Relaxed structures from a DFT study of interstitial H near the interface of amorphous HfO2 on amorphous In3GaZn2O8

They can include metastable forms and reference structures, such as a clean host or a free molecule. Learned potentials proposed many of the starting structures, and made any amorphous part.

A periodic cell (Ga10HHf40In30O160Zn20, net moment 1 μB), relaxed in HSE06:
261
Lattice="11 0 0 0 11 0 0 0 26.6804" pbc="T T T"
O 4.317 5.769 0.318
In 1.704 9.246 0.291
O 5.047 0.022 0.53
O 3.469 8.284 0.708
Ga 0.85 4.088 0.761
O 10.521 5.41 0.937
In 9.652 1.822 0.959
Zn 5.083 1.879 1.111
O 0.32 7.86 1.181
O 7.018 5.29 1.433
Zn 6.886 7.379 1.418
O 7.43 9.67 1.468
O 8.827 7.339 1.563
In 9.61 9.384 1.801
In 1.919 0.957 1.933
O 0.601 2.588 1.908
O 0.706 10.251 1.916
O 1.924 5.037 2.041
In 4.851 9.514 1.959
In 3.645 6.511 2.104
Zn 7.223 0.406 2.313
O 3.576 2.157 2.443
In 8.887 5.276 2.358
Ga 0.711 6.467 2.397
O 9.235 0.408 2.483
O 6.451 2.279 2.522
Zn 5.936 4.122 2.465
O 9.177 3.216 2.774
O 5.365 7.617 2.752
O 3.121 10.408 2.923
O 2.105 7.376 3.235
Zn 3.03 3.805 3.316
O 4.602 5.036 3.453
O 5.771 10.698 3.552
O 10.483 5.983 3.667
In 1.522 9.265 3.693
Zn 4.215 0.837 3.852
O 10.242 9.107 3.893
Zn 7.776 2.443 3.978
In 0.004 3.367 4.003
O 7.881 5.629 4.244
O 0.649 1.298 4.317
In 9.935 0.127 4.524
In 5.751 6.581 4.664
In 9.217 7.396 4.676
O 1.849 3.963 4.802
O 8 0.681 4.949
O 7.258 8.099 4.871
In 6.617 9.939 5.331
O 3.46 1.314 5.506
O 9.796 3.684 5.641
O 7.06 3.099 5.688
O 3.809 6.905 5.671
O 1.825 9.286 5.74
Ga 8.082 4.659 5.857
In 2.593 5.261 6.238
In 1.515 1.138 6.255
O 4.721 9.707 6.325
O 6.306 5.518 6.356
O 10.64 0.026 6.532
Ga 3.331 8.467 6.514
O 9.881 7.918 6.557
Ga 4.24 0.402 6.917
Zn 5.502 3.596 6.884
In 7.611 1.426 6.956
Zn 0.299 9.165 6.976
O 7.421 10.363 7.209
O 5.552 1.571 7.402
O 3.829 4.261 7.507
O 8.804 5.303 7.457
O 1.007 5.507 7.492
In 10.564 3.965 7.666
O 2.716 0.283 7.912
O 0.839 2.247 7.926
Ga 9.14 7.035 7.946
O 9.069 2.303 8.071
Zn 6.357 6.051 8.175
O 2.809 8.103 8.248
In 10.295 0.569 8.569
O 7.529 7.548 8.743
O 6.329 4.079 8.814
O 0.467 9.754 8.866
Zn 1.466 6.715 8.984
In 7.023 9.654 9.092
O 10.4 7.01 9.293
Zn 5.417 1.317 9.417
Zn 2.125 1.924 9.361
In 2.606 9.778 9.525
In 4.302 4.46 9.553
O 5.006 10.386 9.575
O 7.284 1.248 9.727
In 8.015 3.351 9.749
O 9.028 10.033 9.737
O 10.026 4.226 9.792
O 5.262 6.414 9.833
O 3.98 2.45 9.891
O 2.654 5.647 10.252
Ga 10.493 8.791 10.26
O 10.418 1.188 10.52
O 2.309 0.438 10.741
O 1.317 8.024 10.712
Ga 9.791 5.894 10.78
In 6.997 7.045 10.988
In 3.768 7.174 11.133
O 1.643 2.954 11.188
O 8.001 5.259 11.168
O 6.634 9.062 11.159
In 8.516 0.574 11.25
O 9.154 7.653 11.328
O 3.563 9.139 11.541
Ga 5.153 10.121 11.538
In 10.604 3.019 11.579
Zn 0.751 0.374 11.847
O 8.509 2.697 11.768
In 3.556 1.911 11.924
O 4.039 4.059 12.111
In 2.026 4.774 12.107
O 10.795 9.678 12.085
O 5.418 0.875 12.222
O 10.868 5.222 12.168
O 5.399 6.743 12.546
In 1.315 8.314 12.784
Zn 8.041 4.202 12.905
O 8.056 10.693 13.026
In 9.115 8.79 13.082
O 10.826 1.51 13.157
O 2.592 6.587 13.169
Ga 4.969 5.09 13.273
O 2.618 1.004 13.565
O 5.202 9.853 13.673
O 6.388 4.091 13.802
O 10.693 7.484 13.859
O 1.232 3.929 13.953
Zn 5.868 8.046 13.979
O 7.727 7.742 14.103
Hf 6.361 0.413 14.209
Zn 3.373 10.366 14.332
O 9.193 4.593 14.417
Hf 10.969 5.574 14.37
O 2.232 8.767 14.65
Zn 9.791 0.734 14.7
Hf 1.193 2.03 14.684
O 4.317 5.301 15.009
O 5.213 1.925 15.098
Hf 3.132 6.997 15.343
O 8.077 0.457 15.388
O 0.495 10.954 15.394
Zn 8.289 6.719 15.575
O 10.446 2.443 15.664
O 4.891 7.977 15.674
Hf 5.823 3.898 15.774
O 1.483 5.914 15.817
O 2.465 2.376 16.231
O 5.87 10.767 16.186
O 10.007 5.951 16.252
O 3.124 10.718 16.29
O 7.485 2.811 16.39
Hf 9.258 3.866 16.437
O 6.953 5.452 16.388
Hf 1.375 9.741 16.677
Hf 4.346 1.212 16.848
O 7.643 7.94 17.069
Hf 5.814 8.936 17.201
Hf 7.787 0.922 17.316
O 4.665 3.393 17.343
O 2.483 7.831 17.261
O 10.797 8.295 17.383
O 0.142 4.119 17.598
Hf 0.646 6.42 17.639
O 9.471 10.693 17.67
Hf 2.022 3.319 17.909
O 9.25 2.087 18.243
O 8.639 4.664 18.218
O 5.949 1.274 18.327
Hf 9.044 8.816 18.346
Hf 7.085 6.027 18.351
O 5.313 7.397 18.433
O 4.5 9.9 18.528
O 7.224 10.028 18.524
O 1.292 10.679 18.476
O 3.368 1.892 18.68
O 2.186 5.19 18.706
O 0.903 2.142 19.124
Hf 10.49 0.576 19.227
O 5.981 4.815 19.328
Hf 5.247 3 19.448
Hf 10.057 3.686 19.433
Hf 3.628 8.156 19.398
O 10.693 5.889 19.506
O 8.352 7.196 19.502
O 1.515 7.734 19.757
O 10.022 9.5 20
Hf 5.901 10.7 20.032
Hf 2.503 0.685 20.09
O 6.83 2.451 20.518
Hf 1.537 5.789 20.627
O 4.521 1.04 20.727
O 9.839 1.951 20.702
O 8.721 4.508 20.732
O 3.634 6.567 20.655
O 2.723 9.726 20.746
O 5.073 9.033 20.909
O 0.643 0.198 21.002
O 0.492 4.002 21.032
O 4.301 3.692 21.148
Hf 9.306 6.348 21.139
Hf 0.713 9.09 21.189
O 7.324 10.637 21.388
O 2.307 1.932 21.718
O 0.113 6.989 21.882
Hf 7.492 3.497 22.004
Hf 0.325 2.153 22.078
O 8.055 7.612 22.106
Hf 4.395 5.496 22.227
O 6.411 5.215 22.39
O 2.259 5.643 22.526
Hf 3.911 9.146 22.603
Hf 4.162 2.151 22.652
Hf 8.22 9.527 22.669
O 1.968 8.575 22.824
O 10.237 9.404 22.803
O 4.21 0.043 23.122
O 8.852 5.358 23.079
O 6.201 2.365 23.262
O 8.905 2.617 23.276
O 4.81 7.374 23.272
O 4.041 4.051 23.63
O 0.608 0.685 23.724
O 0.437 3.254 23.817
Hf 7.268 6.59 23.803
Hf 1.336 6.878 23.796
O 8.629 10.916 24.247
O 7.285 8.651 24.264
Hf 9.728 4.21 24.544
O 3.223 1.837 24.568
Hf 7.546 1.702 24.676
Hf 10.524 10.253 24.693
O 3.77 9.207 24.84
O 6.146 0.198 24.944
O 10.919 5.926 24.881
O 5.764 5.802 25.01
O 2.825 6.308 25.001
Hf 4.136 0.122 25.268
Hf 1.179 1.91 25.263
O 0.601 8.509 25.256
O 8.049 3.511 25.479
O 8.417 6.264 25.489
Hf 3.872 4.318 25.599
Hf 4.5 7.397 25.589
Hf 7.307 9.897 26.079
O 10.854 0.583 26.192
O 10.608 3.142 26.211
O 9.303 9.153 26.209
O 2.182 3.51 26.294
Zn 6.776 4.685 26.308
O 5.287 3.175 26.396
Hf 10.031 7.113 26.363
O 2.384 0.295 26.502
O 7.967 0.969 26.626
H 1.76 6.277 26.594
O 6.047 8.306 26.555

A periodic cell (Ga10HHf40In30O160Zn20, charge -1), relaxed in HSE06:
261
Lattice="11 0 0 0 11 0 0 0 26.6804" pbc="T T T"
O 4.321 5.83 0.328
In 1.756 9.372 0.339
O 5.107 0.036 0.542
Ga 0.831 4.099 0.726
O 3.513 8.363 0.744
In 9.667 1.792 0.941
O 10.52 5.407 0.962
O 0.448 7.812 0.978
Zn 4.991 1.89 1.122
O 7.036 5.317 1.418
Zn 6.918 7.406 1.441
O 7.387 9.661 1.502
O 8.872 7.361 1.611
In 9.612 9.396 1.789
O 0.604 2.652 1.944
O 1.956 5.1 1.946
In 1.908 1.017 2.029
In 4.896 9.551 1.993
O 0.718 10.254 1.961
In 3.653 6.581 2.105
Zn 7.208 0.461 2.204
Ga 0.707 6.492 2.32
Zn 5.9 4.139 2.382
In 8.892 5.27 2.361
O 9.232 0.412 2.477
O 3.58 2.207 2.515
O 6.43 2.3 2.505
O 9.161 3.214 2.798
O 5.386 7.646 2.783
O 3.14 10.441 2.963
O 2.077 7.394 3.224
Zn 3.01 3.895 3.271
O 4.615 5.074 3.43
O 10.515 5.995 3.642
O 5.795 10.75 3.573
In 1.548 9.28 3.717
Zn 4.244 0.883 3.878
O 10.257 9.116 3.892
Zn 7.74 2.435 3.962
In 10.998 3.402 3.996
O 0.667 1.309 4.309
O 7.906 5.641 4.256
In 9.944 0.141 4.503
In 9.237 7.4 4.649
In 5.77 6.582 4.658
O 1.848 4.008 4.777
O 7.278 8.102 4.896
O 8.022 0.696 4.962
In 6.64 9.95 5.319
O 3.467 1.322 5.537
O 7.068 3.102 5.691
O 9.815 3.701 5.657
O 3.816 6.91 5.671
O 1.843 9.296 5.764
Ga 8.096 4.659 5.857
In 2.599 5.268 6.231
In 1.523 1.126 6.255
O 4.74 9.706 6.337
O 6.309 5.516 6.354
O 10.649 0.025 6.523
O 9.898 7.899 6.548
Ga 3.351 8.467 6.525
Ga 4.252 0.397 6.932
Zn 5.507 3.594 6.873
In 7.623 1.429 6.953
Zn 0.297 9.16 6.968
O 7.435 10.364 7.211
O 5.565 1.569 7.409
O 3.834 4.258 7.5
O 8.797 5.293 7.475
O 1.021 5.501 7.5
In 10.574 3.962 7.671
O 2.727 0.275 7.926
O 0.846 2.238 7.926
Ga 9.145 7.029 7.937
O 9.079 2.298 8.076
Zn 6.373 6.041 8.173
O 2.829 8.093 8.258
In 10.302 0.563 8.565
O 7.537 7.544 8.741
O 6.335 4.07 8.816
O 0.471 9.745 8.862
Zn 1.475 6.71 8.986
In 7.03 9.648 9.086
O 10.402 7.003 9.289
Zn 5.43 1.314 9.421
Zn 2.134 1.908 9.359
In 4.308 4.451 9.543
In 2.612 9.767 9.528
O 5.02 10.383 9.576
O 7.295 1.244 9.736
In 8.024 3.344 9.749
O 9.034 10.025 9.737
O 10.037 4.216 9.794
O 5.272 6.403 9.833
O 3.987 2.442 9.891
O 2.663 5.635 10.249
Ga 10.496 8.782 10.255
O 10.427 1.178 10.518
O 2.316 0.425 10.745
O 1.32 8.014 10.705
Ga 9.797 5.884 10.776
In 7.004 7.035 10.988
In 3.778 7.158 11.137
O 1.649 2.941 11.182
O 8.007 5.248 11.166
O 6.642 9.051 11.155
In 8.527 0.563 11.255
O 9.158 7.641 11.326
O 3.573 9.125 11.529
Ga 5.163 10.11 11.539
In 10.612 3.007 11.585
Zn 0.758 0.361 11.848
O 8.518 2.687 11.769
In 3.563 1.899 11.924
O 4.044 4.045 12.112
In 2.032 4.758 12.104
O 10.798 9.664 12.079
O 5.423 0.864 12.223
O 10.874 5.213 12.162
O 5.408 6.73 12.548
In 1.316 8.296 12.777
Zn 8.044 4.189 12.907
O 8.063 10.677 13.026
In 9.12 8.775 13.083
O 10.825 1.49 13.155
O 2.6 6.57 13.152
Ga 4.972 5.078 13.275
O 2.621 0.987 13.558
O 5.21 9.836 13.665
O 6.39 4.076 13.8
O 1.228 3.904 13.94
O 10.697 7.467 13.852
Zn 5.873 8.03 13.99
O 7.733 7.72 14.097
Hf 6.364 0.398 14.216
Zn 3.38 10.351 14.328
O 9.201 4.564 14.413
Hf 10.97 5.554 14.366
O 2.244 8.751 14.624
Zn 9.797 0.711 14.71
Hf 1.194 2.006 14.685
O 4.319 5.288 15.007
O 5.217 1.909 15.096
Hf 3.128 6.986 15.34
O 8.077 0.447 15.389
O 0.503 10.93 15.384
Zn 8.292 6.712 15.582
O 10.453 2.421 15.664
O 4.891 7.962 15.678
Hf 5.827 3.886 15.778
O 1.484 5.884 15.8
O 2.471 2.358 16.222
O 10.009 5.936 16.241
O 5.868 10.747 16.181
O 3.131 10.698 16.281
O 7.488 2.8 16.387
Hf 9.265 3.848 16.442
O 6.952 5.443 16.384
Hf 1.382 9.717 16.683
Hf 4.347 1.197 16.849
O 7.64 7.931 17.064
O 2.456 7.813 17.218
Hf 5.809 8.922 17.213
Hf 7.789 0.912 17.322
O 4.662 3.379 17.336
O 10.794 8.278 17.37
O 0.147 4.107 17.589
Hf 0.654 6.406 17.632
O 9.47 10.682 17.662
Hf 2.026 3.306 17.901
O 9.252 2.079 18.233
O 8.646 4.657 18.211
O 5.949 1.261 18.319
Hf 9.051 8.805 18.346
Hf 7.092 6.014 18.352
O 5.317 7.388 18.447
O 4.497 9.892 18.537
O 7.223 10.017 18.529
O 1.309 10.665 18.462
O 3.372 1.88 18.674
O 2.195 5.175 18.692
O 0.906 2.126 19.1
Hf 10.502 0.559 19.222
O 5.989 4.792 19.31
Hf 10.068 3.672 19.44
Hf 5.245 2.984 19.453
O 10.7 5.883 19.492
O 8.352 7.187 19.5
Hf 3.655 8.152 19.461
O 1.549 7.725 19.762
O 10.061 9.483 19.964
Hf 5.9 10.689 20.045
Hf 2.511 0.672 20.092
O 6.836 2.425 20.504
Hf 1.547 5.772 20.623
O 4.525 1.032 20.72
O 9.85 1.93 20.69
O 8.719 4.492 20.726
O 3.653 6.535 20.662
O 2.723 9.721 20.787
O 5.061 9.022 20.923
O 0.658 0.189 20.984
O 0.491 3.983 21.015
Hf 9.309 6.334 21.141
O 4.327 3.685 21.159
Hf 0.722 9.08 21.224
O 7.315 10.628 21.402
O 2.31 1.929 21.701
O 0.115 6.97 21.867
Hf 7.488 3.472 21.997
Hf 0.328 2.11 22.097
O 8.072 7.611 22.106
Hf 4.395 5.49 22.259
O 6.425 5.202 22.389
O 2.256 5.582 22.507
Hf 4.159 2.144 22.663
Hf 3.896 9.141 22.653
Hf 8.234 9.531 22.682
O 10.229 9.53 22.696
O 1.966 8.524 22.877
O 4.209 0.05 23.122
O 8.889 5.353 23.078
O 8.892 2.577 23.249
O 6.203 2.347 23.259
O 4.834 7.372 23.264
O 0.619 0.66 23.739
O 4.054 4.048 23.655
O 0.421 3.209 23.808
Hf 7.277 6.576 23.794
Hf 1.259 6.765 23.822
O 7.335 8.624 24.289
O 8.645 10.884 24.289
O 3.21 1.826 24.527
Hf 9.729 4.155 24.548
Hf 7.561 1.664 24.662
Hf 10.573 10.153 24.707
O 10.972 8.11 24.804
O 3.879 9.242 24.845
O 6.147 0.195 24.94
O 0.022 5.662 25.03
O 5.755 5.804 25.002
O 2.81 6.374 25.018
Hf 4.149 0.163 25.301
Hf 1.193 1.868 25.295
H 1.488 9.706 25.332
O 8.028 3.463 25.477
O 8.403 6.179 25.477
Hf 3.841 4.387 25.614
Hf 4.512 7.419 25.595
Hf 7.319 9.888 26.089
O 10.868 0.556 26.213
O 10.59 3.101 26.229
O 2.147 3.565 26.239
Zn 6.784 4.686 26.29
Hf 10.011 7.068 26.296
O 9.318 9.207 26.314
O 5.225 3.242 26.471
O 6.091 8.276 26.551
O 2.505 0.595 26.655
O 7.946 0.956 26.654
